Relaxed surfaces of Ti2Pd5Co (Pmmm)

Miller indices refer to the conventional cell with roughly a = 3.8 Å, b = 3.9 Å, c = 7.7 Å. A slab's termination, or an adsorbate's site, needn't be the most stable one. Unless it was free, the lattice is the bulk crystal's, which may come from another functional.

A (112) slab (5 Co, 25 Pd and 10 Ti atoms, net moment 6 μB), relaxed in r2SCAN:
40
Lattice="5.4506 0 0 0.0316 9.43 0 0 0 23.6603" pbc="T T F"
Pd 2.791 1.456 7.343
Pd 1.37 3.899 7.328
Pd 4.127 3.911 7.334
Pd 0.027 6.27 7.381
Pd 1.459 8.564 7.411
Ti 5.445 1.513 7.497
Ti 2.741 6.268 7.541
Co 4.126 8.591 7.47
Ti 0.023 4.691 9.439
Ti 2.752 9.379 9.472
Pd 1.366 2.325 9.587
Pd 4.089 2.34 9.606
Pd 2.73 4.71 9.637
Co 1.365 7.024 9.602
Pd 5.478 9.366 9.607
Pd 4.112 7.027 9.653
Pd 1.339 0.777 11.83
Pd 4.064 0.777 11.83
Ti 2.689 3.152 11.847
Pd 5.437 3.166 11.842
Pd 1.355 5.492 11.83
Co 4.08 5.492 11.83
Pd 2.723 7.819 11.818
Ti 5.471 7.832 11.813
Pd 4.048 3.957 14.008
Pd 5.43 6.274 14.023
Pd 2.682 1.619 14.053
Co 1.344 3.96 14.058
Pd 4.071 8.644 14.055
Pd 1.343 8.659 14.073
Ti 5.408 1.605 14.189
Ti 2.686 6.293 14.222
Ti 5.419 4.717 16.119
Ti 2.683 0.041 16.163
Pd 1.251 2.42 16.25
Co 4.035 2.393 16.191
Pd 5.338 0.098 16.317
Pd 2.682 4.714 16.279
Pd 1.339 7.085 16.332
Pd 4.033 7.073 16.327

A (001) slab (2 Co, 10 Pd and 4 Ti atoms, net moment 1.1 μB), relaxed in r2SCAN with the first 8 atoms held:
16
Lattice="3.8653 0 0 0 3.8429 0 0 0 28.1203" pbc="T T F"
Ti 0 0 11.095
Pd 1.933 1.921 11.105
Pd 1.933 0 13.075
Pd 0 1.921 13.075
Pd 1.933 1.921 15.045
Ti 0 0 15.055
Co 1.933 0 16.923
Pd 0 1.921 16.923
Pd 1.933 1.921 7.356
Ti 0 0 7.466
Co 1.933 0 9.176
Pd 0 1.921 9.23
Pd 1.933 1.921 18.811
Ti 0 0 19.002
Pd 1.933 0 20.748
Pd 0 1.921 20.75

A (100) slab (3 Co, 15 Pd and 6 Ti atoms, net moment 2 μB), relaxed in r2SCAN with the first 8 atoms held:
24
Lattice="3.8429 0 0 0 7.6953 0 0 0 24.3633" pbc="T T F"
Pd 1.921 0 11.215
Ti 0 1.868 11.215
Pd 1.921 3.848 11.215
Ti 0 5.827 11.215
Co 0 0 13.148
Pd 1.921 1.877 13.148
Pd 0 3.848 13.148
Pd 1.921 5.818 13.148
Pd 1.921 3.848 7.318
Pd 1.921 0 7.377
Ti 0 1.813 7.484
Ti 0 5.882 7.484
Co 0 0 9.217
Pd 0 3.848 9.247
Pd 1.921 1.886 9.278
Pd 1.921 5.81 9.278
Pd 1.921 0 15.043
Pd 1.921 3.848 15.116
Ti 0 1.974 15.204
Ti 0 5.721 15.204
Co 0 0 16.768
Pd 1.921 1.833 17.005
Pd 0 3.848 17.038
Pd 1.921 5.862 17.005

A (111) slab (8 Co, 40 Pd and 16 Ti atoms, net moment 8.4 μB), relaxed in r2SCAN:
64
Lattice="5.4506 0 0 0.0316 16.3272 0 0 0 24.9756" pbc="T T F"
Pd 1.598 15.842 7.462
Co 4.183 15.759 7.569
Pd 0.071 13.607 7.998
Pd 2.799 5.518 8.052
Ti 2.768 13.672 8.202
Ti 5.357 5.437 8.286
Pd 1.372 3.209 8.56
Pd 4.07 3.156 8.553
Pd 1.385 11.296 8.584
Pd 4.147 11.326 8.583
Pd 2.813 8.965 9.24
Pd 0.006 0.879 9.257
Ti 2.708 0.865 9.297
Ti 5.413 9.025 9.408
Pd 1.363 6.818 9.912
Co 4.153 6.799 9.9
Co 1.41 14.955 9.905
Pd 4.18 14.919 10.046
Ti 2.772 4.522 10.379
Ti 0.051 12.626 10.396
Pd 0.021 4.546 10.611
Pd 2.736 12.7 10.601
Pd 1.36 2.275 11.2
Pd 4.079 2.259 11.203
Pd 1.371 10.39 11.184
Pd 4.086 10.423 11.2
Ti 2.778 8.123 11.722
Ti 0.026 0.023 11.772
Pd 2.731 16.285 11.843
Pd 5.448 8.11 11.869
Co 1.37 5.904 12.456
Pd 4.079 5.881 12.508
Co 4.049 14.038 12.519
Pd 1.339 14.061 12.467
Pd 2.688 3.657 13.132
Pd 5.421 11.832 13.107
Ti 5.361 3.591 13.204
Ti 2.641 11.819 13.254
Pd 4.027 1.34 13.776
Pd 1.309 1.356 13.773
Pd 1.333 9.518 13.775
Pd 4.048 9.552 13.792
Pd 2.682 7.242 14.374
Pd 5.398 15.396 14.364
Ti 5.368 7.316 14.58
Ti 2.647 15.42 14.596
Pd 1.239 5.022 14.93
Co 4.009 4.987 15.071
Co 1.266 13.143 15.075
Pd 4.056 13.124 15.064
Ti 5.457 10.916 15.567
Ti 2.679 2.75 15.678
Pd 5.381 2.736 15.719
Pd 2.606 10.977 15.735
Pd 4.015 0.405 16.415
Pd 1.318 0.459 16.423
Pd 1.272 8.616 16.393
Pd 4.034 8.646 16.392
Ti 0.062 14.505 16.69
Ti 2.651 6.27 16.774
Pd 2.62 14.424 16.924
Pd 5.348 6.335 16.978
Co 1.236 4.182 17.407
Pd 3.821 4.1 17.513
